Relaxed structures: amorphous SiO2/HfO2 with an oxide layer of 50% Ba and 50% Gd

Each slab has the added oxide between SiO2 below and HfO2 above. Learned potentials melted, quenched and relaxed it. DFT then relaxed only its middle, for up to 12 steps.

A slab (Ba4Gd4Hf24O106Si24), relaxed in r2SCAN:
162
Lattice="10.5 0 0 0 10.5 0 0 0 30" pbc="T T F"
O 5.676 0.878 5.354
O 5.989 3.707 5.486
O 4.788 8.552 5.569
O 7.83 5.786 5.761
O 5.156 6.067 6.116
Si 5.959 2.256 6.236
O -0.001 6.681 6.208
O 2.629 6.923 6.248
Si 5.198 10.013 6.173
Si 6.423 5.077 6.262
Si 4.192 7.309 6.476
O 2.158 2.069 6.63
O 1.403 4.589 6.625
Si 8.938 6.659 6.616
O 8.448 8.192 6.609
O 8.978 0.225 6.844
O 3.774 10.405 6.842
O 7.445 2.252 6.859
Si 1.363 6.176 6.948
O 10.113 2.678 7.152
O 6.44 9.789 7.194
O 4.737 2.256 7.336
Si 1.163 3.161 7.312
Si 3.377 1.341 7.426
Si 8.029 9.513 7.402
Si 8.837 1.728 7.456
O 6.666 4.734 7.856
O 8.926 6.031 8.127
O 4.245 7.67 8.073
O 1.363 6.406 8.576
O 6.693 7.176 8.697
Si 7.486 5.762 8.81
O 2.813 1.052 8.923
O 1.645 3.34 8.867
O 8.263 9.516 9.012
O 8.643 1.626 9.064
Si 5.213 7.354 9.314
Si 2.693 2.49 9.77
Si 8.1 0.385 9.902
O 4.06 3.373 9.924
O 4.828 5.955 10.107
Si 0.736 6.377 10.115
O 6.509 0.535 10.201
O 7.676 5.073 10.258
O 5.156 8.629 10.295
O 9.659 6.567 10.569
O 1.016 4.92 10.754
Si 4.588 4.554 10.958
O 1.365 7.538 11.065
Si 5.885 9.824 11.12
O 8.963 0.43 11.286
O 2.029 2.513 11.264
Si 8.552 5.759 11.45
Si 1.831 4.043 11.819
O 7.25 9.134 11.761
O 5.69 4.065 11.996
O 3.269 4.792 11.975
O 4.897 10.464 12.177
O 7.616 6.703 12.324
Si 8.642 9.739 12.36
O 9.178 4.657 12.536
O 9.942 8.814 12.494
Si 0.783 7.873 12.58
O 1.114 4.032 13.262
Ba 7.263 2.774 13.387
O 0.267 6.534 13.407
O 2.014 8.393 13.426
O 5.245 7.273 13.534
Si 10.349 4.989 13.71
Si 6.796 6.852 13.736
Gd 4.062 9.137 13.669
O 8.14 10.485 13.732
Ba 4.349 4.851 14.539
O 6.89 5.452 14.529
O 7.588 8.067 14.58
Si 7.334 9.652 14.943
O 5.77 10.022 15.02
O 9.996 4.702 15.239
O 0.556 9.949 15.505
O 3.218 9.715 15.64
O 2.204 2.762 16.115
Ba 1.63 7.646 16.159
O 5.491 3.082 16.296
O 7.982 10.222 16.286
Hf 1.898 0.7 16.439
O 5.673 7.834 16.836
Ba 7.949 6.155 16.879
Hf 4.819 9.711 16.994
O 10.453 1.477 17.075
O 3.589 5.37 17.057
Hf 9.813 10.044 17.053
O 9.924 7.934 17.248
O 3.737 1.048 17.297
Gd 0.298 3.644 17.293
Hf 3.83 3.058 17.405
O 1.375 9.983 18.027
Hf 4.619 6.7 18.122
Gd 6.924 2.23 18.202
O 3.668 8.607 18.253
O 5.899 0.06 18.431
O 8.682 3.648 18.381
O 0.097 5.481 18.727
O 6.164 5.584 18.664
O 2.095 3.371 18.781
O 9.099 9.627 18.905
O 5.128 3.091 19.017
Hf 10.091 7.761 19.273
O 1.588 7.491 19.439
Hf 2.34 9.401 19.79
O 3.027 0.823 19.957
O 4.082 6.155 19.986
O 8.684 6.615 19.965
Hf 9.084 4.701 20.127
O 7.379 1.25 20.194
Gd 1.991 5.428 20.175
O 0.15 1.401 20.29
Hf 5.394 4.633 20.33
Hf 5.772 10.319 20.434
Hf 9.1 0.232 20.531
Hf 1.918 2.269 20.481
O 0.238 9.14 20.813
O 0.334 3.952 20.924
O 7.273 4.041 20.853
O 4.056 9.141 20.853
O 7.266 9.239 20.917
O 3.576 3.729 20.968
O 2.026 5.168 22.523
O 5.523 5.171 22.522
O 9.017 5.172 22.523
O 2.024 10.418 22.523
O 5.524 10.422 22.524
O 9.017 10.423 22.525
O 2.029 2.642 22.715
O 5.529 2.645 22.72
O 9.028 2.646 22.72
O 2.03 7.893 22.716
O 5.53 7.895 22.721
O 9.028 7.897 22.72
Hf 0.279 3.759 23.007
Hf 3.779 3.76 23.007
Hf 7.277 3.762 23.01
Hf 0.279 9.009 23.008
Hf 3.78 9.009 23.008
Hf 7.278 9.012 23.012
Hf 2.029 1.173 24.107
Hf 5.529 1.174 24.11
Hf 9.028 1.176 24.109
Hf 2.029 6.422 24.105
Hf 5.529 6.422 24.109
Hf 9.028 6.425 24.108
O 0.281 2.321 24.533
O 3.777 2.321 24.534
O 7.28 2.324 24.535
O 0.276 5.13 24.475
O 3.779 5.128 24.478
O 7.274 5.132 24.482
O 0.281 7.57 24.533
O 3.778 7.571 24.534
O 7.28 7.574 24.536
O 0.276 10.38 24.477
O 3.779 10.379 24.48
O 7.274 10.383 24.484

A slab (Ba4Gd4Hf24O106Si24), relaxed in r2SCAN:
162
Lattice="10.5 0 0 0 10.5 0 0 0 29" pbc="T T F"
O 1.223 1.496 5.12
O 0.797 4.043 5.112
O 8.543 4.627 5.088
O 10.306 6.548 5.11
O 5.775 4.204 5.349
O 3.434 2.932 5.404
O 0.224 9.252 5.448
Si 10.056 5 5.593
Si 1.808 2.898 5.728
Si 1.114 0.074 5.901
Si 7.151 4.893 5.912
O 6.842 6.506 5.944
O 2.092 7.518 5.941
Si 0.482 7.724 5.993
O 2.669 10.062 5.954
Si 4.738 3.371 6.306
O 4.549 8.046 6.25
Si 3.081 8.616 6.588
Si 5.918 7.465 6.882
O 5.706 2.26 7.077
O 10.038 4.964 7.224
O 0.391 0.531 7.269
O 1.788 3.089 7.366
O 7.397 4.171 7.359
O 6.677 8.809 7.363
O 8.363 1.619 7.454
O 4.088 4.281 7.503
O 0.072 7.45 7.568
Si 7.131 2.637 7.844
Si 9.507 0.617 8.076
Si 2.647 4.184 8.238
O 1.87 5.605 8.228
Si 0.286 5.98 8.249
O 5.611 6.534 8.174
O 2.691 8.867 8.154
O 8.942 9.605 8.181
O 4.811 0.042 8.519
Si 7.537 9.067 8.709
Si 3.91 9.486 9.165
O 6.938 2.522 9.431
O 7.419 7.62 9.52
O 9.948 1.029 9.599
O 10.162 6.09 9.719
Si 5.853 7.071 9.651
O 2.853 4.027 9.879
O 4.702 8.19 9.863
O 7.247 9.996 10.063
O 10.445 3.554 10.297
O 8.124 4.609 10.517
O 5.637 5.756 10.536
O 3.03 9.977 10.526
Ba 0.787 8.438 10.69
Si 10.062 2.061 10.827
Si 7.451 3.157 10.787
Si 9.696 4.945 10.79
Si 2.628 4.794 11.34
O 2.121 6.308 11.404
O 8.584 2.245 11.538
Si 6.726 9.755 11.591
O 5.395 0.163 11.813
O 6.229 3.408 11.812
Si 3.764 0.038 11.884
O 0.603 1.488 11.923
Si 5.533 4.874 11.853
O 6.263 8.175 11.916
O 3.254 1.563 12.204
O 1.761 3.779 12.297
O 4.009 4.75 12.268
O 9.92 5.428 12.269
Si 1.862 2.227 12.71
O 7.859 10.017 12.717
O 6.406 5.671 12.971
O 3.351 9.63 13.13
Si 6.35 7.294 13.261
O 0.185 8.654 13.291
Ba 2.512 7.493 13.91
O 7.813 7.493 13.969
Ba 8.655 4.794 14.129
Hf 9.093 9.224 14.146
O 1.753 2.064 14.307
O 5.249 7.465 14.406
O 9.225 0.511 15.148
Ba 4.117 0.67 15.205
Gd 0.522 1.411 15.976
O 8.927 8.45 16.041
Gd 6.872 7.572 16.106
O 2.057 10.006 16.132
O 5.809 2.985 16.168
O 9.224 3.162 16.195
Gd 7.542 1.639 16.255
O 5.813 9.474 16.415
O 7.372 5.48 17.713
O 0.707 2.824 17.883
O 3.697 2.851 17.939
Hf 5.596 3.867 17.947
O 3.993 0.24 18.049
O 0.421 0.268 17.983
O 7.448 0.316 18.049
O 0.433 5.306 18.021
O 3.979 5.321 17.989
Hf 2.223 9.567 18.028
O 7.486 2.937 18.12
Hf 9.274 3.979 18.104
O 7.228 8.143 18.169
Gd 9.232 9.236 18.165
O 3.749 8.189 18.362
Hf 5.569 9.372 18.439
Hf 2.21 4.098 18.487
O 0.917 8.114 18.522
Hf 7.389 6.623 19.518
Hf 0.459 1.468 19.603
Hf 3.902 1.54 19.574
Hf 7.493 1.53 19.628
O 5.622 2.603 19.589
O 9.322 2.64 19.632
Hf 0.262 6.582 19.584
Hf 4.132 6.586 19.57
O 9.129 7.706 19.739
O 9.108 5.239 19.931
O 5.679 7.815 19.91
O 2.179 0.102 19.957
O 2.174 2.748 19.974
O 5.724 5.285 19.958
O 2.21 5.587 19.987
O 5.704 0.137 20.054
O 9.217 0.173 20.072
O 0.431 1.244 21.678
O 3.938 1.24 21.673
O 7.443 1.241 21.673
O 0.441 6.496 21.687
O 3.947 6.495 21.679
O 7.441 6.494 21.682
O 0.438 3.97 21.876
O 3.941 3.967 21.864
O 7.441 3.966 21.873
O 0.436 9.216 21.879
O 3.937 9.215 21.872
O 7.441 9.213 21.875
Hf 2.192 5.086 22.163
Hf 5.691 5.084 22.161
Hf 9.189 5.085 22.169
Hf 2.187 10.333 22.162
Hf 5.69 10.329 22.156
Hf 9.187 10.333 22.163
Hf 0.437 2.497 23.263
Hf 3.939 2.498 23.255
Hf 7.438 2.493 23.259
Hf 0.438 7.749 23.272
Hf 3.94 7.746 23.265
Hf 7.439 7.746 23.269
O 2.187 1.205 23.63
O 5.69 1.201 23.625
O 9.185 1.202 23.636
O 2.197 6.454 23.637
O 5.69 6.451 23.638
O 9.188 6.453 23.644
O 2.192 3.646 23.685
O 5.686 3.643 23.686
O 9.187 3.644 23.693
O 2.188 8.897 23.693
O 5.689 8.895 23.689
O 9.187 8.897 23.697

A slab (Ba4Gd4Hf24O106Si24), relaxed in r2SCAN:
162
Lattice="10.5 0 0 0 10.5 0 0 0 30" pbc="T T F"
O 5.078 5.465 5.525
O 4.267 8.167 5.471
O 4.216 2.88 5.6
O 3.462 0.288 5.714
O 9.48 2.924 5.911
O 1.594 2.156 5.993
O 6.843 3.628 5.964
O 1.657 8.867 6.11
Si 5.261 3.991 6.225
Si 5.203 6.975 6.15
Si 3.259 9.254 6.221
O 10.28 0.239 6.347
Si 3.172 1.799 6.27
O 6.788 7.422 6.253
O 8.656 5.58 6.434
Si 0.085 1.847 6.543
Si 8.335 3.964 6.538
O 9.494 8.159 6.482
Si 0.212 9.227 6.834
Si 8.275 7.118 6.914
O 4.516 6.729 7.59
O 4.916 3.97 7.837
O 3.715 9.208 7.792
O 3.427 1.845 7.881
O 0.013 2.103 8.144
O 8.313 3.641 8.119
O 8.092 7.309 8.535
O 0.502 9.185 8.452
Si 3.869 7.798 8.59
Si 4.4 2.756 8.81
Si 9.313 2.744 9.012
O 2.362 7.375 9.018
O 5.733 1.923 9.205
O 8.524 1.303 9.252
Si 1.081 8.218 9.592
Si 8.653 7.538 10.031
O 3.563 3.292 10.062
O 10.298 7.347 10.126
O 4.494 7.837 10.127
O 9.975 3.336 10.35
O 8.383 9.165 10.276
Si 8.621 0.253 10.476
O 1.561 9.333 10.665
Si 6.367 2.102 10.757
O 7.121 3.565 10.82
O 7.869 6.339 10.801
O 10.09 0.495 11.215
O 2.319 1.34 11.293
O 7.382 0.924 11.361
Si 1.194 0.165 11.496
Si 3.488 2.471 11.462
O 1.146 4.953 11.613
O 5.026 1.954 11.732
Si 7.571 4.961 11.671
Si 10.395 3.907 11.819
Si 4.24 7.614 11.757
O 3.464 6.187 12.167
O 9.084 4.728 12.303
O 5.687 7.663 12.428
O 3.352 8.766 12.486
O 3.221 3.581 12.599
Si 2.405 5.031 12.641
O 6.591 5.091 12.874
O 0.281 2.933 13.038
O 8.254 8.26 13.12
O 1.232 10.279 13.069
Si 6.703 8.252 13.572
Si 2.274 9.116 13.675
O 6.322 9.791 13.894
Ba 9.05 0.236 13.953
O 1.376 7.877 14.109
O 1.91 5.014 14.191
Ba 9.465 6.575 14.391
Ba 5.144 4.578 14.682
O 6.535 7.313 14.927
O 3.073 9.854 14.895
Hf 0.629 3.388 15.098
O 9.416 2.546 15.408
Gd 5.314 0.327 15.467
O 1.867 2.023 15.651
O 7.56 0.565 16.097
O 7.556 5.1 16.201
Ba 2.303 6.826 16.246
O 5.532 2.445 16.268
O 8.809 8.606 16.293
O 0.31 4.837 16.527
Hf 2.132 0.337 16.649
Gd 7.737 2.846 16.783
O 0.867 9.342 16.833
O 4.967 5.982 16.908
Hf 6.839 6.763 16.874
Si 7.824 9.719 16.934
O 6.368 9.006 17.136
O 4.038 0.043 17.195
O 0.713 6.955 18.257
Hf 10.175 8.64 18.252
O 8.591 10.119 18.345
O 8.628 7.103 18.437
O 1.919 0.977 18.479
Gd 4.588 2.144 18.498
O 3.223 4.039 18.494
O 8.505 3.998 18.519
Hf 10.211 5.092 18.501
O 3.311 7.23 18.684
Gd 4.771 8.966 18.82
Hf 4.51 5.527 18.898
O 6.814 1.681 19.011
O 6.103 6.835 19.02
O 0.559 3.436 19.062
O 5.718 4.021 19.521
O 4.315 0.372 19.703
O 0.976 9.11 19.745
Hf 2.425 0.223 20.236
Hf 7.684 0.216 20.159
Hf 7.541 3.592 20.181
Hf 2.05 3.9 20.201
Hf 1.941 7.311 20.167
Hf 7.636 7.38 20.224
O 6.451 9.141 20.177
O 0.817 5.601 20.293
O 2.99 2.162 20.729
O 8.347 5.472 20.702
O 3.399 5.566 20.683
O 8.865 8.965 20.679
O 8.612 1.958 20.79
O 3.288 8.867 20.75
O 2.124 0.261 22.352
O 7.374 0.258 22.352
O 2.124 3.759 22.354
O 7.372 3.76 22.354
O 2.124 7.26 22.351
O 7.374 7.256 22.351
O 9.903 7.258 22.549
O 4.652 0.261 22.553
O 9.904 0.257 22.552
O 4.652 3.763 22.552
O 9.902 3.755 22.553
O 4.653 7.261 22.55
Hf 3.542 2.011 22.836
Hf 8.791 2.006 22.838
Hf 3.541 5.512 22.837
Hf 8.792 5.507 22.836
Hf 3.541 9.01 22.837
Hf 8.792 9.009 22.836
Hf 0.88 0.256 23.939
Hf 6.127 0.259 23.939
Hf 0.878 3.755 23.939
Hf 6.127 3.76 23.94
Hf 0.877 7.256 23.938
Hf 6.129 7.259 23.938
O 2.175 2.008 24.31
O 7.422 2.008 24.308
O 2.175 5.51 24.31
O 7.426 5.511 24.311
O 2.175 9.008 24.31
O 7.424 9.011 24.308
O 4.981 2.012 24.365
O 10.234 2.006 24.364
O 4.984 5.513 24.363
O 10.235 5.507 24.361
O 4.983 9.009 24.363
O 10.234 9.007 24.363

A slab (Ba4Gd4Hf24O106Si24), relaxed in r2SCAN:
162
Lattice="10.5 0 0 0 10.5 0 0 0 29" pbc="T T F"
O 6.141 0.869 5.093
O 4.824 8.987 5.214
O 6.362 3.542 5.32
O 5.346 5.989 5.271
O 8.602 1.873 5.38
O 3.577 0.885 5.713
Si 7.016 2.098 5.72
Si 4.957 0.007 5.821
O 10.083 3.88 5.843
O 0.947 1.643 5.854
O 1.465 5.712 5.947
O 9.335 6.486 5.904
Si 5.143 7.518 5.881
Si 9.977 2.309 6.189
Si 5.979 4.816 6.25
Si 10.425 5.354 6.399
O 6.708 7.78 6.361
Si 2.174 0.802 6.534
O 1.809 9.721 6.506
O 3.753 7.246 6.744
Si 7.979 6.825 6.779
O 7.331 5.355 6.969
Si 2.366 6.455 7.098
O 6.782 2.084 7.333
O 5.356 10.391 7.419
O 5.014 4.557 7.53
O 1.222 7.476 7.643
O 9.706 1.882 7.735
Si 1.21 9.049 7.853
O 10.347 5.186 8.015
O 2.41 1.189 8.13
O 8.545 7.534 8.099
O 10.334 9.829 8.129
Si 6.513 0.741 8.19
O 2.702 5.34 8.225
O 7.905 10.429 8.208
Si 9.359 0.531 8.569
Si 4.13 4.897 8.846
O 8.092 3.789 8.983
O 2.312 9.207 9.11
Si 9.379 4.691 9.24
O 3.837 3.281 9.428
Si 2.903 1.859 9.531
O 5.06 8.868 9.612
O 6.226 1.216 9.679
O 5.196 5.576 9.808
Si 8.523 7.512 9.757
Gd 6.37 3.282 9.986
O 9.623 1.078 10.113
O 10.377 3.749 10.064
O 8.823 5.943 10.136
Si 3.6 9.508 10.07
O 3.707 0.657 10.24
O 9.782 8.311 10.411
O 1.634 2.027 10.524
O 7.213 8.077 10.49
Si 0.051 2.316 10.718
Si 5.644 8.48 11.156
O 1.44 6.971 11.265
Si 5.046 5.575 11.481
O 3.481 5.293 11.59
O 3.801 8.902 11.562
Si 0.257 8.009 11.735
O 6.027 4.392 11.931
O 5.538 7 11.979
Si 2.101 5.86 12.242
O 0.739 9.461 12.217
O 10.11 2.445 12.291
O 1.157 4.558 12.259
O 6.19 9.469 12.381
O 9.868 7.322 12.938
Ba 8.905 10.191 12.903
Si 0.389 3.589 13.31
Ba 2.663 0.217 13.436
Ba 7.645 5.896 13.666
O 2.389 6.429 13.715
Si 5.703 9.494 13.999
O 1.412 2.696 14.139
O 9.918 4.501 14.217
O 5.237 0.46 14.418
O 4.551 8.424 14.387
O 7.138 9.024 14.688
Gd 0.283 6.797 15.012
O 9.897 9.183 15.267
Hf 3.471 7.028 15.419
O 1.92 8.362 15.513
O 8.678 6.726 15.843
O 1.81 0.716 15.905
O 5.128 6.075 15.953
O 2.057 5.682 16.201
Gd 1.351 2.908 16.34
Hf 8.225 8.655 16.303
Hf 1.018 9.677 16.638
Ba 5.021 1.039 17.022
O 7.233 10 17.51
O 3.097 2.698 17.552
O 3.561 7.552 17.606
O 0.208 4.526 17.683
O 9.739 9.578 17.676
O 10.308 1.868 17.764
O 7.285 2.124 17.807
O 0.199 7.234 17.786
O 7.032 7.527 17.808
Hf 5.282 6.225 17.931
Gd 8.763 5.848 18.052
Hf 1.777 5.898 18.225
Hf 8.688 0.784 18.315
O 6.636 4.842 18.276
O 3.764 5.128 18.627
O 1.776 9.549 18.572
O 5.027 9.804 19.144
Hf 0.028 3.251 19.39
Hf 3.289 3.281 19.421
Hf 7.072 3.27 19.403
Hf 10.355 8.526 19.403
Hf 3.432 8.629 19.362
Hf 6.812 8.834 19.372
O 8.826 4.354 19.592
O 1.607 4.539 19.699
O 5.179 2.458 19.782
O 5.227 7.328 19.804
O 8.83 7.262 19.82
O 8.585 9.821 19.783
O 1.699 2.04 19.934
O 8.734 1.95 19.948
O 1.737 7.327 19.872
O 3.452 3.239 21.523
O 6.96 3.236 21.522
O 10.458 3.237 21.525
O 3.452 8.489 21.52
O 6.96 8.487 21.517
O 10.457 8.486 21.52
O 3.46 0.714 21.714
O 6.961 0.712 21.716
O 10.461 0.71 21.715
O 3.459 5.962 21.715
O 6.962 5.96 21.71
O 10.463 5.959 21.716
Hf 1.71 1.831 22.008
Hf 5.211 1.829 22.006
Hf 8.712 1.828 22.008
Hf 1.71 7.08 22.006
Hf 5.212 7.078 22.001
Hf 8.712 7.077 22.003
Hf 3.46 4.496 23.106
Hf 6.962 4.495 23.103
Hf 10.461 4.493 23.109
Hf 3.459 9.745 23.104
Hf 6.961 9.741 23.103
Hf 10.46 9.742 23.105
O 1.711 0.395 23.534
O 5.21 0.393 23.533
O 8.711 0.391 23.534
O 1.709 3.203 23.48
O 5.209 3.204 23.474
O 8.711 3.201 23.478
O 1.713 5.646 23.536
O 5.213 5.644 23.53
O 8.709 5.644 23.532
O 8.71 8.45 23.472
O 1.708 8.453 23.476
O 5.21 8.452 23.469

A slab (Ba4Gd4Hf24O106Si24), relaxed in r2SCAN:
162
Lattice="10.5 0 0 0 10.5 0 0 0 30" pbc="T T F"
O 1.266 4.502 5.466
O 9.204 5.132 5.643
O 0.423 7.21 5.575
O 2.024 1.841 5.792
O 6.231 4.824 5.831
O 7.524 7.031 5.9
O 1.295 9.807 5.86
Si 0.225 5.643 6.031
O 9.134 9.117 6.015
O 6.347 9.361 5.981
O 3.734 3.728 6.175
Si 7.704 5.474 6.238
Si 2.143 3.384 6.295
Si 0.193 8.676 6.3
O 3.873 10.435 6.383
Si 2.305 0.413 6.525
Si 7.675 8.526 6.462
Si 4.957 4.532 6.86
Si 5.14 9.681 7.057
O 4.251 5.845 7.498
O 0.579 5.734 7.625
O 1.551 3.405 7.837
O 7.866 5.01 7.786
O 4.654 8.32 7.796
O 0.396 8.59 7.891
O 2.048 0.667 8.109
O 5.615 3.677 8.077
O 7.579 8.41 8.087
O 5.914 10.472 8.258
O 7.849 2.363 8.526
Si 7.139 3.821 8.606
Si 4.088 7.032 8.586
Si 1.022 4.642 8.749
O 10.274 1.141 8.83
O 2.556 7.418 8.936
Si 7.001 9.549 9.081
Si 1.189 8.236 9.239
Si 1.212 0.669 9.438
Si 8.82 1.403 9.399
O 8.165 10.487 9.638
O 10.159 4.226 9.674
O 2.099 4.958 9.942
O 4.815 6.78 9.992
O 1.334 9.678 10.032
O 0.245 7.303 10.105
O 7.494 4.212 10.187
O 6.46 8.82 10.382
O 1.749 1.735 10.499
O 8.974 2.135 10.842
Si 9.034 3.756 10.751
Si 2.295 5.046 11.578
Si 4.415 7.006 11.57
O 3.874 5.479 11.902
Ba 9.28 6.989 11.938
O 3.154 7.958 11.944
Si 6.443 8.972 12.013
Si 2.082 1.961 12.085
Ba 5.51 3.368 12.195
O 2.164 3.591 12.213
O 3.631 1.504 12.35
O 9.131 4.283 12.264
O 5.372 10.117 12.301
O 1.393 6.12 12.387
O 5.762 7.472 12.356
O 7.922 9.207 12.583
O 0.988 1.342 13.018
Si 1.914 7.616 13.001
O 0.625 8.564 13.012
Gd 9.874 10.468 13.308
Si 4.469 0.473 13.38
O 8.54 2.06 13.71
Si 8.516 3.698 13.787
O 6.991 4.202 13.885
O 5.61 1.465 14.042
O 3.506 10.168 14.294
O 2.526 7.313 14.46
O 9.391 4.425 14.905
Hf 7.328 0.963 15.14
O 9.086 10.357 15.255
O 3.404 4.97 15.5
Si 2.597 6.346 15.78
O 6.573 9.812 15.756
O 1.066 5.931 16.235
Ba 5.837 4.299 16.474
Ba 4.182 9.646 16.623
O 7.345 2.033 16.748
Hf 9.778 5.18 16.73
O 8.236 6.589 16.666
Gd 8.256 8.822 16.847
Gd 2.252 3.549 16.865
O 3.387 7.167 16.946
O 4.068 2.316 17.13
O 0.058 3.377 17.272
O 6.547 8.411 18.339
O 8.862 0.042 18.433
O 2.511 5.009 18.534
O 2.549 0.088 18.594
O 8.964 5.219 18.619
O 5.578 0.317 18.696
Hf 7.304 1.447 18.698
O 5.617 5.796 18.77
Gd 0.181 1.569 18.858
O 2.143 2.55 18.868
O 9.223 7.975 18.869
Hf 3.414 6.744 18.962
Hf 3.983 1.67 19.058
O 5.965 2.925 19.087
Hf 7.563 6.761 19.059
O 1.819 7.787 19.389
O 8.701 2.573 19.473
O 4.179 8.328 19.989
Hf 5.828 9.379 20.165
Hf 9.027 9.397 20.209
Hf 2.354 9.478 20.203
Hf 2.09 4.052 20.308
Hf 9.379 4.253 20.337
Hf 5.496 4.436 20.29
O 3.926 3.102 20.524
O 0.385 10.345 20.539
O 7.441 0.26 20.633
O 0.414 2.923 20.574
O 7.435 5.287 20.699
O 0.489 5.432 20.749
O 3.816 5.615 20.73
O 7.404 8.092 20.668
O 3.997 0.273 20.772
O 2.188 4.316 22.375
O 5.691 4.308 22.379
O 9.187 4.311 22.376
O 2.183 9.562 22.375
O 5.689 9.558 22.381
O 9.179 9.561 22.379
O 2.188 1.586 22.577
O 5.688 1.583 22.584
O 9.186 1.587 22.579
O 2.186 6.838 22.561
O 5.685 6.832 22.569
O 9.183 6.836 22.565
Hf 0.435 0.472 22.865
Hf 3.936 0.472 22.871
Hf 7.437 0.469 22.872
Hf 0.434 5.721 22.854
Hf 3.933 5.719 22.859
Hf 7.435 5.717 22.859
Hf 2.188 3.058 23.961
Hf 5.689 3.054 23.966
Hf 9.19 3.057 23.963
Hf 2.184 8.302 23.955
Hf 5.686 8.3 23.959
Hf 9.184 8.3 23.958
O 0.437 4.347 24.327
O 3.935 4.345 24.331
O 7.44 4.344 24.334
O 0.431 9.591 24.33
O 3.93 9.59 24.333
O 7.433 9.588 24.339
O 0.439 1.906 24.392
O 3.937 1.906 24.398
O 7.439 1.904 24.4
O 7.434 7.148 24.386
O 0.436 7.151 24.381
O 3.932 7.15 24.385

A slab (Ba4Gd4Hf24O106Si24), relaxed in r2SCAN:
162
Lattice="10.5 0 0 0 10.5 0 0 0 30" pbc="T T F"
O 4.432 2.27 5.481
O 1.666 3.479 5.598
O 6.175 0.134 5.766
O 9.395 3.806 5.825
O 7.003 2.709 5.899
O 8.606 9.774 6.15
Si 5.783 1.675 6.208
Si 3.135 2.977 6.214
O 7.207 5.324 6.441
O 6.801 7.912 6.423
Si 0.353 3.848 6.549
O 0.163 8.031 6.473
Si 7.929 3.869 6.552
Si 7.053 9.508 6.593
O 0.58 0.2 6.706
O 3.737 4.37 6.779
O 2.503 6.864 6.926
Si 10.016 9.482 6.889
O 2.725 1.775 7.219
O 0.433 5.36 7.166
Si 6.63 6.561 7.328
Si 0.928 6.899 7.379
Si 3.577 5.791 7.525
O 5.041 6.431 7.617
Si 1.262 1.297 7.709
O 0.365 2.667 7.696
O 5.627 1.62 7.843
O 8.175 3.65 8.138
O 6.676 9.743 8.165
O 9.646 9.429 8.458
O 7.392 6.573 8.773
Si 6.426 0.661 8.9
O 0.65 7.372 8.934
O 2.892 5.455 8.956
O 1.536 0.612 9.138
O 7.923 1.244 9.163
Si 8.141 2.834 9.531
Si 10.172 8.48 9.647
Si 7.568 6.913 10.335
O 5.745 0.605 10.37
O 9.376 3.477 10.381
Si 3.093 5.199 10.55
O 8.923 7.842 10.469
O 6.878 2.927 10.594
Si 1.512 0.157 10.677
O 0.412 9.425 10.764
O 2.873 3.601 10.922
O 7.742 5.469 10.995
O 4.504 5.814 10.999
O 6.364 7.61 11.151
O 2.904 10.079 11.252
O 1.126 1.551 11.417
O 1.982 5.964 11.447
Si 6.415 1.619 11.482
Si 8.9 4.516 11.582
Si 2.011 2.755 12.022
O 10.006 5.658 11.993
Si 5.192 6.863 12.072
O 7.513 0.829 12.37
O 5.34 2.242 12.525
O 4.164 8.064 12.518
Si 0.989 5.498 12.632
Si 3.243 9.4 12.731
O 8.433 3.685 12.836
O 1.063 3.836 12.817
O 2.857 2.115 13.225
O 5.734 6.048 13.326
Ba 9.859 8.499 13.341
O 4.284 10.453 13.538
O 1.904 9.234 13.563
Si 4.331 1.587 13.666
O 9.805 0.93 13.801
Si 8.19 0.815 13.899
O 1.112 6.243 14.011
Gd 6.513 4.062 14.163
Gd 9.909 3.238 14.627
O 7.707 2.116 14.786
O 7.771 10.019 14.778
O 4.757 2.223 15.04
O 8.475 4.739 15.215
O 10.269 8.151 15.838
Ba 5.379 8.649 15.774
Ba 1.141 0.041 15.925
O 5.913 4.637 16.188
O 0.926 4.346 16.34
Gd 1.165 6.609 16.309
O 7.401 7.222 16.271
O 10.053 2.082 16.49
O 2.721 8.6 16.78
Gd 7.988 1.181 16.9
Hf 7.619 5.21 16.934
Ba 3.733 3.568 17.091
Hf 8.859 8.056 17.226
O 9.502 10.04 17.536
O 6.308 10.274 17.621
O 9.5 6.212 17.732
Hf 0.25 3.404 17.934
O 8.357 3.34 17.972
O 1.64 1.817 18.12
O 1.729 6.884 18.464
O 4.823 7.948 18.524
O 5.332 2.226 18.623
O 6.998 6.047 18.654
Hf 2.901 8.518 18.717
O 1.765 4.194 19.038
O 8.165 0.919 19.184
Hf 5.675 0.442 19.309
O 4.492 4.844 19.348
O 8.801 8.297 19.305
O 1.158 9.746 19.403
O 3.711 10.375 19.357
Hf 9.613 10.082 19.519
O 9.772 4.344 19.788
Hf 5.365 6.574 19.794
Hf 1.978 1.069 19.896
Hf 8.436 2.832 20.001
Hf 8.63 6.143 19.996
Hf 1.645 5.798 20.122
Hf 5.249 3.341 20.341
O 10.437 1.578 20.417
O 7.101 4.247 20.458
O 3.323 7.037 20.545
O 6.646 1.788 20.715
O 3.522 2.174 20.672
O 10.484 6.796 20.651
O 6.995 7.145 20.77
O 1.701 0.415 22.259
O 5.202 0.419 22.259
O 8.708 0.414 22.26
O 1.7 5.664 22.26
O 5.199 5.667 22.258
O 8.708 5.666 22.26
O 1.7 2.943 22.456
O 5.197 2.946 22.452
O 8.698 2.943 22.457
O 1.697 8.193 22.459
O 5.197 8.194 22.456
O 8.694 8.192 22.458
Hf 3.448 1.831 22.743
Hf 6.947 1.833 22.744
Hf 10.449 1.83 22.743
Hf 3.446 7.082 22.745
Hf 6.945 7.081 22.746
Hf 10.446 7.08 22.746
Hf 1.7 4.416 23.844
Hf 5.197 4.417 23.843
Hf 8.701 4.417 23.844
Hf 1.698 9.667 23.845
Hf 5.197 9.668 23.844
Hf 8.698 9.666 23.845
O 3.447 0.462 24.216
O 6.949 0.461 24.214
O 10.45 0.46 24.217
O 3.447 5.712 24.217
O 6.949 5.711 24.215
O 10.45 5.711 24.219
O 3.45 3.271 24.269
O 6.946 3.272 24.268
O 10.449 3.27 24.267
O 3.448 8.522 24.27
O 6.943 8.52 24.272
O 10.445 8.52 24.269
